Relaxed structures from a DFT study of these cases:
- a 2-atom Mg cluster on W(110)
- a single Mg adatom on W(110)
- a 3-atom Mg cluster on W(110)
- a 4-atom Mg cluster on W(110)
- a 5-atom Mg cluster on W(110)
- a 6-atom Mg cluster on W(110)

They can include metastable forms and reference structures, such as a clean host or a free molecule. Learned potentials proposed many of the starting structures, and made any amorphous part.

A slab (Mg3W96), relaxed in PBEsol with the first 48 atoms held:
99
Lattice="10.9275 -7.7269 0 7.285 10.3025 0 0 0 25.1433" pbc="T T F"
W 7.285 -5.151 1.995
W 10.017 -5.151 1.995
W 3.643 -2.575 1.995
W 6.375 -2.575 1.995
W 9.106 -2.575 1.995
W 11.838 -2.575 1.995
W 0 0 1.995
W 2.732 0 1.995
W 5.464 0 1.995
W 8.195 0 1.995
W 10.927 0 1.995
W 13.659 0 1.995
W 1.821 2.575 1.995
W 4.553 2.575 1.995
W 7.285 2.575 1.995
W 10.017 2.575 1.995
W 12.749 2.575 1.995
W 15.481 2.575 1.995
W 3.643 5.151 1.995
W 6.375 5.151 1.995
W 9.106 5.151 1.995
W 11.838 5.151 1.995
W 5.464 7.727 1.995
W 8.195 7.727 1.995
W 9.106 -6.439 4.227
W 5.464 -3.863 4.227
W 8.195 -3.863 4.227
W 10.927 -3.863 4.227
W 1.821 -1.288 4.227
W 4.553 -1.288 4.227
W 7.285 -1.288 4.227
W 10.017 -1.288 4.227
W 12.749 -1.288 4.227
W 0.911 1.288 4.227
W 3.643 1.288 4.227
W 6.375 1.288 4.227
W 9.106 1.288 4.227
W 11.838 1.288 4.227
W 14.57 1.288 4.227
W 2.732 3.863 4.227
W 5.464 3.863 4.227
W 8.195 3.863 4.227
W 10.927 3.863 4.227
W 13.659 3.863 4.227
W 4.553 6.439 4.227
W 7.285 6.44 4.227
W 10.017 6.44 4.227
W 6.375 9.015 4.227
W 5.464 0 6.447
W 9.106 5.151 6.438
W 7.285 -5.15 6.463
W 10.017 -5.151 6.465
W 12.748 -5.15 6.46
W 3.643 -2.575 6.451
W 6.378 -2.578 6.459
W 9.107 -2.576 6.46
W 11.838 -2.576 6.465
W 0.001 0.001 6.463
W 2.729 0.003 6.459
W 8.199 -0.003 6.459
W 10.927 0 6.463
W 13.659 -0.001 6.463
W 16.389 0.002 6.461
W 4.55 2.578 6.459
W 7.285 2.575 6.451
W 10.023 2.573 6.46
W 12.751 2.574 6.461
W 15.481 2.577 6.463
W 11.843 5.147 6.46
W 3.643 5.15 6.463
W 6.369 5.156 6.46
W 8.19 7.73 6.46
W 11.834 -6.441 8.618
W 8.195 -3.868 8.618
W 10.927 -3.863 8.623
W 13.66 -3.859 8.618
W 4.548 -1.294 8.641
W 7.302 -1.3 8.62
W 10.021 -1.285 8.618
W 12.75 -1.286 8.622
W 15.475 -1.283 8.62
W 3.626 1.3 8.62
W 6.379 1.294 8.64
W 9.115 1.293 8.641
W 11.845 1.284 8.62
W 14.57 1.288 8.621
W 17.295 1.292 8.62
W 5.466 3.874 8.641
W 8.223 3.902 8.598
W 10.94 3.855 8.629
W 13.665 3.859 8.62
W 16.39 3.862 8.622
W 7.272 6.448 8.629
W 9.99 6.401 8.598
W 12.746 6.429 8.639
W 9.097 9.009 8.64
Mg 5.465 0 10.914
Mg 7.302 2.602 10.869
Mg 10.907 7.701 10.87

A slab (Mg3W96), relaxed in RPBE with the first 48 atoms held:
99
Lattice="11.0765 -7.8323 0 7.3843 10.443 0 0 0 25.4863" pbc="T T F"
W 7.384 -5.222 2.023
W 10.153 -5.222 2.023
W 3.692 -2.61 2.023
W 6.462 -2.61 2.023
W 9.231 -2.61 2.023
W 12 -2.61 2.023
W 0 0 2.023
W 2.769 0 2.023
W 5.538 0 2.023
W 8.307 0 2.023
W 11.076 0 2.023
W 13.846 0 2.023
W 1.846 2.61 2.023
W 4.615 2.61 2.023
W 7.384 2.61 2.023
W 10.153 2.61 2.023
W 12.923 2.61 2.023
W 15.692 2.61 2.023
W 3.693 5.222 2.023
W 6.462 5.222 2.023
W 9.231 5.222 2.023
W 12 5.222 2.023
W 5.538 7.832 2.023
W 8.307 7.832 2.023
W 9.231 -6.527 4.284
W 5.538 -3.916 4.284
W 8.307 -3.916 4.284
W 11.076 -3.916 4.284
W 1.846 -1.306 4.284
W 4.615 -1.306 4.284
W 7.384 -1.306 4.284
W 10.153 -1.306 4.284
W 12.923 -1.306 4.284
W 0.923 1.306 4.284
W 3.692 1.306 4.284
W 6.462 1.306 4.284
W 9.231 1.306 4.284
W 12 1.306 4.284
W 14.769 1.306 4.284
W 2.769 3.916 4.284
W 5.538 3.916 4.284
W 8.307 3.916 4.284
W 11.076 3.916 4.284
W 13.846 3.916 4.284
W 4.615 6.527 4.284
W 7.384 6.527 4.284
W 10.153 6.527 4.284
W 6.462 9.138 4.284
W 11.995 -2.617 6.54
W 11.071 0 6.549
W 13.846 0 6.542
W 12.921 2.616 6.549
W 15.696 2.618 6.54
W 3.694 5.216 6.549
W 5.544 7.832 6.549
W 7.384 -5.219 6.551
W 10.154 -5.221 6.55
W 3.692 -2.611 6.553
W 6.46 -2.61 6.552
W 9.227 -2.612 6.551
W 0.003 0.001 6.551
W 2.771 -0.001 6.552
W 5.538 0 6.553
W 8.307 0.001 6.553
W 1.846 2.608 6.551
W 4.616 2.611 6.553
W 7.384 2.611 6.555
W 10.156 2.609 6.557
W 6.459 5.223 6.557
W 9.23 5.222 6.554
W 11.999 5.221 6.553
W 8.307 7.831 6.553
W 5.536 -3.916 8.734
W 8.307 -3.915 8.732
W 11.08 -3.911 8.726
W 1.847 -1.307 8.734
W 4.615 -1.305 8.734
W 7.384 -1.303 8.734
W 10.152 -1.298 8.738
W 12.905 -1.329 8.719
W 0.924 1.305 8.732
W 3.694 1.306 8.734
W 6.462 1.306 8.737
W 9.232 1.31 8.738
W 14.785 1.33 8.719
W 2.777 3.917 8.738
W 5.543 3.919 8.738
W 8.307 3.916 8.737
W 11.072 3.913 8.738
W 13.839 3.915 8.738
W 16.612 3.912 8.726
W 7.383 6.522 8.738
W 10.153 6.526 8.737
W 6.463 9.13 8.738
W 15.681 -1.298 8.765
W 12.011 1.298 8.765
Mg 13.858 -0.005 11.064
Mg 13.784 -0.157 14.082
Mg 13.653 -0.334 17.322

A slab (Mg3W96), relaxed in PBEsol with the first 48 atoms held:
99
Lattice="10.9275 -7.7269 0 7.285 10.3025 0 0 0 25.1433" pbc="T T F"
W 7.285 -5.151 1.995
W 10.017 -5.151 1.995
W 3.643 -2.575 1.995
W 6.375 -2.575 1.995
W 9.106 -2.575 1.995
W 11.838 -2.575 1.995
W 0 0 1.995
W 2.732 0 1.995
W 5.464 0 1.995
W 8.195 0 1.995
W 10.927 0 1.995
W 13.659 0 1.995
W 1.821 2.575 1.995
W 4.553 2.575 1.995
W 7.285 2.575 1.995
W 10.017 2.575 1.995
W 12.749 2.575 1.995
W 15.481 2.575 1.995
W 3.643 5.151 1.995
W 6.375 5.151 1.995
W 9.106 5.151 1.995
W 11.838 5.151 1.995
W 5.464 7.727 1.995
W 8.195 7.727 1.995
W 9.106 -6.439 4.227
W 5.464 -3.863 4.227
W 8.195 -3.863 4.227
W 10.927 -3.863 4.227
W 1.821 -1.288 4.227
W 4.553 -1.288 4.227
W 7.285 -1.288 4.227
W 10.017 -1.288 4.227
W 12.749 -1.288 4.227
W 0.911 1.288 4.227
W 3.643 1.288 4.227
W 6.375 1.288 4.227
W 9.106 1.288 4.227
W 11.838 1.288 4.227
W 14.57 1.288 4.227
W 2.732 3.863 4.227
W 5.464 3.863 4.227
W 8.195 3.863 4.227
W 10.927 3.863 4.227
W 13.659 3.863 4.227
W 4.553 6.439 4.227
W 7.285 6.44 4.227
W 10.017 6.44 4.227
W 6.375 9.015 4.227
W 11.834 -2.582 6.449
W 15.485 2.582 6.449
W 10.017 -5.151 6.459
W 7.285 -5.148 6.459
W 3.642 -2.576 6.461
W 6.373 -2.575 6.461
W 9.103 -2.576 6.46
W 0.003 0.001 6.46
W 2.733 -0.001 6.461
W 5.464 0 6.461
W 8.196 0.001 6.462
W 10.922 0 6.457
W 13.659 0 6.451
W 1.821 2.573 6.46
W 4.554 2.576 6.462
W 7.285 2.576 6.463
W 10.02 2.574 6.466
W 12.747 2.581 6.457
W 3.644 5.146 6.457
W 6.372 5.153 6.466
W 9.106 5.151 6.463
W 11.837 5.151 6.462
W 5.469 7.727 6.457
W 8.196 7.726 6.462
W 5.462 -3.863 8.617
W 8.195 -3.863 8.615
W 10.931 -3.859 8.61
W 1.822 -1.29 8.617
W 4.553 -1.288 8.618
W 7.284 -1.286 8.617
W 10.016 -1.281 8.621
W 12.732 -1.311 8.603
W 15.47 -1.28 8.648
W 0.911 1.288 8.615
W 3.645 1.288 8.617
W 6.375 1.289 8.62
W 9.108 1.293 8.621
W 11.849 1.28 8.648
W 14.586 1.312 8.602
W 2.739 3.865 8.621
W 5.468 3.867 8.621
W 8.196 3.863 8.62
W 10.923 3.86 8.621
W 13.652 3.862 8.621
W 16.388 3.859 8.609
W 7.284 6.434 8.621
W 10.017 6.438 8.62
W 6.376 9.008 8.621
Mg 13.671 -0.005 10.916
Mg 13.598 -0.155 13.893
Mg 13.469 -0.33 17.09

A slab (Mg4W96), relaxed in r2SCAN+rVV10 with the first 48 atoms held:
100
Lattice="10.9521 -7.7443 0 7.3014 10.3257 0 0 0 25.2" pbc="T T F"
W 7.301 -5.163 2
W 10.039 -5.163 2
W 3.651 -2.581 2
W 6.389 -2.581 2
W 9.127 -2.581 2
W 11.865 -2.581 2
W 0 0 2
W 2.738 0 2
W 5.476 0 2
W 8.214 0 2
W 10.952 0 2
W 13.69 0 2
W 1.825 2.581 2
W 4.563 2.581 2
W 7.301 2.581 2
W 10.039 2.581 2
W 12.778 2.581 2
W 15.516 2.581 2
W 3.651 5.163 2
W 6.389 5.163 2
W 9.127 5.163 2
W 11.865 5.163 2
W 5.476 7.744 2
W 8.214 7.744 2
W 9.127 -6.454 4.236
W 5.476 -3.872 4.236
W 8.214 -3.872 4.236
W 10.952 -3.872 4.236
W 1.825 -1.291 4.236
W 4.563 -1.291 4.236
W 7.301 -1.291 4.236
W 10.039 -1.291 4.236
W 12.778 -1.291 4.236
W 0.913 1.291 4.236
W 3.651 1.291 4.236
W 6.389 1.291 4.236
W 9.127 1.291 4.236
W 11.865 1.291 4.236
W 14.603 1.291 4.236
W 2.738 3.872 4.236
W 5.476 3.872 4.236
W 8.214 3.872 4.236
W 10.952 3.872 4.236
W 13.69 3.872 4.236
W 4.563 6.454 4.236
W 7.301 6.454 4.236
W 10.039 6.454 4.236
W 6.389 9.035 4.236
W 10.044 -5.17 6.477
W 3.647 -2.577 6.479
W 6.385 -2.58 6.473
W 9.125 -2.581 6.47
W 11.867 -2.584 6.473
W 14.601 -2.582 6.485
W 0.002 -0.001 6.479
W 2.737 0.003 6.48
W 5.478 -0.002 6.488
W 8.215 0.003 6.477
W 10.952 -0.003 6.477
W 13.688 0.002 6.488
W 1.827 2.583 6.482
W 4.566 2.582 6.485
W 7.299 2.584 6.473
W 10.041 2.581 6.47
W 12.781 2.58 6.473
W 15.52 2.577 6.479
W 6.387 5.162 6.482
W 9.122 5.17 6.477
W 11.865 5.171 6.463
W 14.603 5.155 6.463
W 5.477 7.741 6.48
W 8.212 7.745 6.479
W 5.468 -3.867 8.636
W 8.189 -3.925 8.618
W 13.685 -3.868 8.647
W 0.916 1.287 8.645
W 3.651 1.292 8.648
W 5.482 3.868 8.647
W 10.977 3.925 8.618
W 13.699 3.867 8.636
W 4.563 6.452 8.648
W 7.298 6.457 8.645
W 6.392 9.034 8.645
W 9.123 9.036 8.645
W 10.947 -3.888 8.658
W 4.552 -1.28 8.65
W 7.275 -1.348 8.69
W 10.025 -1.312 8.666
W 12.782 -1.28 8.668
W 6.384 1.28 8.668
W 9.141 1.312 8.666
W 11.892 1.347 8.69
W 14.614 1.28 8.65
W 8.219 3.888 8.658
W 16.441 3.86 8.65
W 10.026 6.466 8.65
Mg 9.118 -2.722 10.923
Mg 10.049 2.721 10.923
Mg 11.128 -0.159 10.973
Mg 8.039 0.159 10.972

A slab (Mg4W96), relaxed in r2SCAN+rVV10 with the first 48 atoms held:
100
Lattice="10.9521 -7.7443 0 7.3014 10.3257 0 0 0 25.2" pbc="T T F"
W 7.301 -5.163 2
W 10.039 -5.163 2
W 3.651 -2.581 2
W 6.389 -2.581 2
W 9.127 -2.581 2
W 11.865 -2.581 2
W 0 0 2
W 2.738 0 2
W 5.476 0 2
W 8.214 0 2
W 10.952 0 2
W 13.69 0 2
W 1.825 2.581 2
W 4.563 2.581 2
W 7.301 2.581 2
W 10.039 2.581 2
W 12.778 2.581 2
W 15.516 2.581 2
W 3.651 5.163 2
W 6.389 5.163 2
W 9.127 5.163 2
W 11.865 5.163 2
W 5.476 7.744 2
W 8.214 7.744 2
W 9.127 -6.454 4.236
W 5.476 -3.872 4.236
W 8.214 -3.872 4.236
W 10.952 -3.872 4.236
W 1.825 -1.291 4.236
W 4.563 -1.291 4.236
W 7.301 -1.291 4.236
W 10.039 -1.291 4.236
W 12.778 -1.291 4.236
W 0.913 1.291 4.236
W 3.651 1.291 4.236
W 6.389 1.291 4.236
W 9.127 1.291 4.236
W 11.865 1.291 4.236
W 14.603 1.291 4.236
W 2.738 3.872 4.236
W 5.476 3.872 4.236
W 8.214 3.872 4.236
W 10.952 3.872 4.236
W 13.69 3.872 4.236
W 4.563 6.454 4.236
W 7.301 6.454 4.236
W 10.039 6.454 4.236
W 6.389 9.035 4.236
W 10.033 -5.166 6.473
W 12.775 -5.161 6.473
W 3.654 -2.583 6.479
W 6.388 -2.579 6.48
W 9.127 -2.586 6.481
W 11.863 -2.58 6.482
W 14.6 -2.579 6.473
W 2.741 -0.004 6.479
W 5.475 0.002 6.485
W 8.214 0 6.487
W 10.957 0.001 6.481
W 13.691 0.007 6.473
W 4.564 2.581 6.48
W 7.299 2.581 6.485
W 10.037 2.581 6.48
W 12.776 2.585 6.48
W 15.512 2.584 6.479
W 6.393 5.161 6.479
W 9.129 5.161 6.479
W 11.863 5.164 6.479
W 14.599 5.163 6.48
W 5.481 7.749 6.466
W 8.219 7.741 6.479
W 7.299 10.319 6.466
W 9.12 -6.449 8.645
W 5.477 -3.872 8.643
W 8.209 -3.86 8.646
W 4.566 -1.291 8.645
W 0.891 1.244 8.619
W 11.852 1.291 8.646
W 14.597 1.295 8.645
W 8.215 3.869 8.645
W 10.952 3.871 8.643
W 13.684 3.876 8.641
W 4.6 6.49 8.619
W 10.041 6.453 8.643
W 6.391 9.034 8.631
W 10.93 -3.918 8.689
W 1.837 -1.3 8.65
W 7.303 -1.285 8.65
W 10.037 -1.289 8.662
W 12.813 -1.255 8.689
W 3.643 1.287 8.672
W 6.381 1.296 8.651
W 9.122 1.288 8.65
W 2.738 3.872 8.667
W 5.477 3.881 8.671
W 7.314 6.446 8.65
Mg 11.474 -2.305 10.989
Mg 1.774 2.505 10.95
Mg 3.708 5.235 10.95
Mg 12.965 -3.359 13.412

A slab (Mg4W96), relaxed in RPBE with the first 48 atoms held:
100
Lattice="11.0765 -7.8323 0 7.3843 10.443 0 0 0 25.4863" pbc="T T F"
W 7.384 -5.222 2.023
W 10.153 -5.222 2.023
W 3.692 -2.61 2.023
W 6.462 -2.61 2.023
W 9.231 -2.61 2.023
W 12 -2.61 2.023
W 0 0 2.023
W 2.769 0 2.023
W 5.538 0 2.023
W 8.307 0 2.023
W 11.076 0 2.023
W 13.846 0 2.023
W 1.846 2.61 2.023
W 4.615 2.61 2.023
W 7.384 2.61 2.023
W 10.153 2.61 2.023
W 12.923 2.61 2.023
W 15.692 2.61 2.023
W 3.693 5.222 2.023
W 6.462 5.222 2.023
W 9.231 5.222 2.023
W 12 5.222 2.023
W 5.538 7.832 2.023
W 8.307 7.832 2.023
W 9.231 -6.527 4.284
W 5.538 -3.916 4.284
W 8.307 -3.916 4.284
W 11.076 -3.916 4.284
W 1.846 -1.306 4.284
W 4.615 -1.306 4.284
W 7.384 -1.306 4.284
W 10.153 -1.306 4.284
W 12.923 -1.306 4.284
W 0.923 1.306 4.284
W 3.692 1.306 4.284
W 6.462 1.306 4.284
W 9.231 1.306 4.284
W 12 1.306 4.284
W 14.769 1.306 4.284
W 2.769 3.916 4.284
W 5.538 3.916 4.284
W 8.307 3.916 4.284
W 11.076 3.916 4.284
W 13.846 3.916 4.284
W 4.615 6.527 4.284
W 7.384 6.527 4.284
W 10.153 6.527 4.284
W 6.462 9.138 4.284
W 6.459 -2.611 6.545
W 9.227 -2.611 6.542
W 12.002 -2.613 6.548
W 8.307 0.002 6.548
W 11.077 -0.002 6.548
W 7.382 2.613 6.548
W 10.157 2.611 6.542
W 12.925 2.611 6.545
W 12 5.23 6.535
W 14.768 5.213 6.535
W 10.157 -5.228 6.552
W 3.688 -2.606 6.551
W 14.765 -2.61 6.56
W 0.002 0 6.553
W 2.769 0.004 6.554
W 5.541 -0.003 6.562
W 13.843 0.003 6.562
W 1.847 2.614 6.557
W 4.619 2.611 6.56
W 15.696 2.606 6.551
W 6.46 5.219 6.557
W 9.227 5.228 6.552
W 5.538 7.829 6.554
W 8.305 7.833 6.553
W 8.284 -3.965 8.718
W 5.532 -3.912 8.723
W 13.838 -3.911 8.74
W 1.843 -1.304 8.737
W 4.604 -1.297 8.741
W 0.924 1.303 8.737
W 3.693 1.305 8.739
W 14.78 1.298 8.741
W 5.546 3.911 8.74
W 13.852 3.912 8.724
W 16.626 3.903 8.741
W 11.1 3.965 8.718
W 4.614 6.527 8.739
W 7.383 6.53 8.737
W 10.142 6.54 8.741
W 6.465 9.136 8.737
W 11.067 -3.932 8.754
W 7.361 -1.36 8.787
W 10.14 -1.322 8.753
W 12.928 -1.291 8.764
W 6.456 1.291 8.764
W 9.244 1.323 8.752
W 12.023 1.36 8.787
W 8.316 3.932 8.754
Mg 9.229 -2.73 11.061
Mg 11.261 -0.174 11.114
Mg 8.124 0.174 11.114
Mg 10.156 2.73 11.061

A slab (Mg4W96), relaxed in PBEsol with the first 48 atoms held:
100
Lattice="10.9275 -7.7269 0 7.285 10.3025 0 0 0 25.1433" pbc="T T F"
W 7.285 -5.151 1.995
W 10.017 -5.151 1.995
W 3.643 -2.575 1.995
W 6.375 -2.575 1.995
W 9.106 -2.575 1.995
W 11.838 -2.575 1.995
W 0 0 1.995
W 2.732 0 1.995
W 5.464 0 1.995
W 8.195 0 1.995
W 10.927 0 1.995
W 13.659 0 1.995
W 1.821 2.575 1.995
W 4.553 2.575 1.995
W 7.285 2.575 1.995
W 10.017 2.575 1.995
W 12.749 2.575 1.995
W 15.481 2.575 1.995
W 3.643 5.151 1.995
W 6.375 5.151 1.995
W 9.106 5.151 1.995
W 11.838 5.151 1.995
W 5.464 7.727 1.995
W 8.195 7.727 1.995
W 9.106 -6.439 4.227
W 5.464 -3.863 4.227
W 8.195 -3.863 4.227
W 10.927 -3.863 4.227
W 1.821 -1.288 4.227
W 4.553 -1.288 4.227
W 7.285 -1.288 4.227
W 10.017 -1.288 4.227
W 12.749 -1.288 4.227
W 0.911 1.288 4.227
W 3.643 1.288 4.227
W 6.375 1.288 4.227
W 9.106 1.288 4.227
W 11.838 1.288 4.227
W 14.57 1.288 4.227
W 2.732 3.863 4.227
W 5.464 3.863 4.227
W 8.195 3.863 4.227
W 10.927 3.863 4.227
W 13.659 3.863 4.227
W 4.553 6.439 4.227
W 7.285 6.44 4.227
W 10.017 6.44 4.227
W 6.375 9.015 4.227
W 14.569 5.143 6.443
W 11.839 5.16 6.443
W 10.021 -5.158 6.459
W 3.639 -2.571 6.46
W 6.371 -2.576 6.454
W 9.104 -2.576 6.451
W 11.841 -2.578 6.457
W 14.567 -2.576 6.468
W 0.002 -0.001 6.46
W 2.732 0.004 6.462
W 5.465 -0.002 6.469
W 8.195 0.002 6.457
W 10.928 -0.002 6.457
W 13.658 0.002 6.469
W 1.822 2.578 6.464
W 4.556 2.576 6.468
W 7.282 2.579 6.457
W 10.019 2.576 6.451
W 12.752 2.576 6.454
W 15.484 2.571 6.46
W 6.373 5.149 6.464
W 9.102 5.158 6.459
W 5.464 7.723 6.462
W 8.193 7.728 6.46
W 5.456 -3.859 8.607
W 8.172 -3.914 8.595
W 10.92 -3.879 8.634
W 13.653 -3.86 8.623
W 1.819 -1.287 8.619
W 4.542 -1.279 8.624
W 10.002 -1.306 8.634
W 12.755 -1.275 8.641
W 0.912 1.285 8.619
W 3.643 1.288 8.621
W 6.368 1.275 8.642
W 9.121 1.306 8.634
W 14.581 1.279 8.624
W 5.47 3.86 8.623
W 8.203 3.879 8.634
W 10.951 3.915 8.595
W 13.667 3.859 8.607
W 16.403 3.851 8.623
W 4.553 6.439 8.621
W 7.284 6.442 8.619
W 10.005 6.452 8.623
W 6.377 9.014 8.619
W 7.26 -1.342 8.664
W 11.863 1.342 8.664
Mg 9.106 -2.708 10.894
Mg 11.116 -0.169 10.943
Mg 8.007 0.169 10.943
Mg 10.017 2.708 10.894

A slab (Mg4W96), relaxed in RPBE with the first 48 atoms held:
100
Lattice="11.0765 -7.8323 0 7.3843 10.443 0 0 0 25.4863" pbc="T T F"
W 7.384 -5.222 2.023
W 10.153 -5.222 2.023
W 3.692 -2.61 2.023
W 6.462 -2.61 2.023
W 9.231 -2.61 2.023
W 12 -2.61 2.023
W 0 0 2.023
W 2.769 0 2.023
W 5.538 0 2.023
W 8.307 0 2.023
W 11.076 0 2.023
W 13.846 0 2.023
W 1.846 2.61 2.023
W 4.615 2.61 2.023
W 7.384 2.61 2.023
W 10.153 2.61 2.023
W 12.923 2.61 2.023
W 15.692 2.61 2.023
W 3.693 5.222 2.023
W 6.462 5.222 2.023
W 9.231 5.222 2.023
W 12 5.222 2.023
W 5.538 7.832 2.023
W 8.307 7.832 2.023
W 9.231 -6.527 4.284
W 5.538 -3.916 4.284
W 8.307 -3.916 4.284
W 11.076 -3.916 4.284
W 1.846 -1.306 4.284
W 4.615 -1.306 4.284
W 7.384 -1.306 4.284
W 10.153 -1.306 4.284
W 12.923 -1.306 4.284
W 0.923 1.306 4.284
W 3.692 1.306 4.284
W 6.462 1.306 4.284
W 9.231 1.306 4.284
W 12 1.306 4.284
W 14.769 1.306 4.284
W 2.769 3.916 4.284
W 5.538 3.916 4.284
W 8.307 3.916 4.284
W 11.076 3.916 4.284
W 13.846 3.916 4.284
W 4.615 6.527 4.284
W 7.384 6.527 4.284
W 10.153 6.527 4.284
W 6.462 9.138 4.284
W 10.148 -5.225 6.543
W 12.919 -5.22 6.543
W 14.766 -2.608 6.543
W 13.847 0.007 6.543
W 5.544 7.838 6.536
W 7.381 10.436 6.536
W 3.695 -2.611 6.552
W 6.461 -2.607 6.553
W 9.231 -2.616 6.555
W 11.998 -2.609 6.556
W 2.773 -0.003 6.551
W 5.537 0.004 6.559
W 8.309 -0.001 6.561
W 11.082 0.001 6.555
W 4.615 2.611 6.554
W 7.381 2.611 6.559
W 10.15 2.61 6.553
W 12.921 2.614 6.553
W 15.688 2.614 6.551
W 6.465 5.219 6.551
W 9.232 5.219 6.552
W 11.998 5.222 6.552
W 14.765 5.222 6.552
W 8.312 7.829 6.55
W 9.224 -6.524 8.734
W 5.538 -3.915 8.733
W 8.302 -3.907 8.735
W 4.617 -1.305 8.737
W 7.387 -1.301 8.741
W 0.902 1.261 8.715
W 6.453 1.311 8.742
W 9.227 1.302 8.741
W 11.989 1.308 8.735
W 14.764 1.31 8.734
W 8.308 3.915 8.737
W 11.076 3.916 8.734
W 13.84 3.92 8.733
W 7.397 6.522 8.739
W 10.155 6.526 8.733
W 4.651 6.561 8.715
W 6.461 9.138 8.72
W 9.24 9.127 8.739
W 11.056 -3.961 8.783
W 10.152 -1.304 8.76
W 12.958 -1.272 8.783
W 3.681 1.3 8.765
W 2.769 3.916 8.755
W 5.54 3.928 8.765
Mg 12.869 -5.286 11.087
Mg 14.813 -2.539 11.086
Mg 11.577 -2.311 11.133
Mg 13.099 -3.387 13.592

A slab (Mg4W96), relaxed in PBEsol with the first 48 atoms held:
100
Lattice="10.9275 -7.7269 0 7.285 10.3025 0 0 0 25.1433" pbc="T T F"
W 7.285 -5.151 1.995
W 10.017 -5.151 1.995
W 3.643 -2.575 1.995
W 6.375 -2.575 1.995
W 9.106 -2.575 1.995
W 11.838 -2.575 1.995
W 0 0 1.995
W 2.732 0 1.995
W 5.464 0 1.995
W 8.195 0 1.995
W 10.927 0 1.995
W 13.659 0 1.995
W 1.821 2.575 1.995
W 4.553 2.575 1.995
W 7.285 2.575 1.995
W 10.017 2.575 1.995
W 12.749 2.575 1.995
W 15.481 2.575 1.995
W 3.643 5.151 1.995
W 6.375 5.151 1.995
W 9.106 5.151 1.995
W 11.838 5.151 1.995
W 5.464 7.727 1.995
W 8.195 7.727 1.995
W 9.106 -6.439 4.227
W 5.464 -3.863 4.227
W 8.195 -3.863 4.227
W 10.927 -3.863 4.227
W 1.821 -1.288 4.227
W 4.553 -1.288 4.227
W 7.285 -1.288 4.227
W 10.017 -1.288 4.227
W 12.749 -1.288 4.227
W 0.911 1.288 4.227
W 3.643 1.288 4.227
W 6.375 1.288 4.227
W 9.106 1.288 4.227
W 11.838 1.288 4.227
W 14.57 1.288 4.227
W 2.732 3.863 4.227
W 5.464 3.863 4.227
W 8.195 3.863 4.227
W 10.927 3.863 4.227
W 13.659 3.863 4.227
W 4.553 6.439 4.227
W 7.285 6.44 4.227
W 10.017 6.44 4.227
W 6.375 9.015 4.227
W 5.469 7.732 6.444
W 7.282 10.296 6.444
W 10.011 -5.155 6.451
W 12.745 -5.15 6.451
W 7.282 -5.15 6.461
W 3.645 -2.576 6.459
W 6.374 -2.572 6.461
W 9.106 -2.58 6.462
W 11.836 -2.574 6.463
W 14.568 -2.573 6.451
W 2.736 -0.003 6.459
W 5.463 0.003 6.467
W 8.196 -0.001 6.467
W 10.932 0.002 6.462
W 13.661 0.007 6.451
W 4.553 2.575 6.462
W 7.282 2.575 6.467
W 10.013 2.575 6.461
W 12.746 2.578 6.461
W 15.477 2.578 6.46
W 6.379 5.148 6.459
W 9.108 5.149 6.459
W 11.837 5.152 6.46
W 8.2 7.724 6.459
W 5.464 -3.863 8.615
W 8.189 -3.855 8.617
W 13.658 -3.862 8.633
W 4.555 -1.287 8.619
W 7.286 -1.283 8.623
W 10.014 -1.286 8.635
W 0.889 1.241 8.594
W 3.632 1.282 8.645
W 6.367 1.293 8.625
W 9.102 1.285 8.623
W 11.828 1.291 8.617
W 14.565 1.294 8.618
W 5.465 3.875 8.645
W 8.196 3.862 8.619
W 10.927 3.863 8.615
W 13.654 3.867 8.616
W 16.384 3.866 8.618
W 7.299 6.433 8.621
W 10.018 6.438 8.615
W 4.59 6.475 8.593
W 6.374 9.015 8.603
W 9.116 9.004 8.621
W 10.908 -3.908 8.659
W 12.784 -1.255 8.659
Mg 1.772 2.5 10.918
Mg 3.699 5.222 10.918
Mg 11.422 -2.281 10.963
Mg 12.931 -3.347 13.367
